Relaxed crystal structures

Ca2Pd3Si5 (Ibam), relaxed in r2SCAN:
{"group": "Ibam", "cell": {"a": 10.039, "b": 11.819, "c": 5.803}, "sites": [["Ca", "8j", 0.2347, 0.3714, 0], ["Pd", "4a", 0, 0, 0.25], ["Pd", "8j", 0.1122, 0.6376, 0], ["Si", "4b", 0.5, 0, 0.25], ["Si", "8g", 0, 0.2248, 0.25], ["Si", "8j", 0.1499, 0.1133, 0]]}
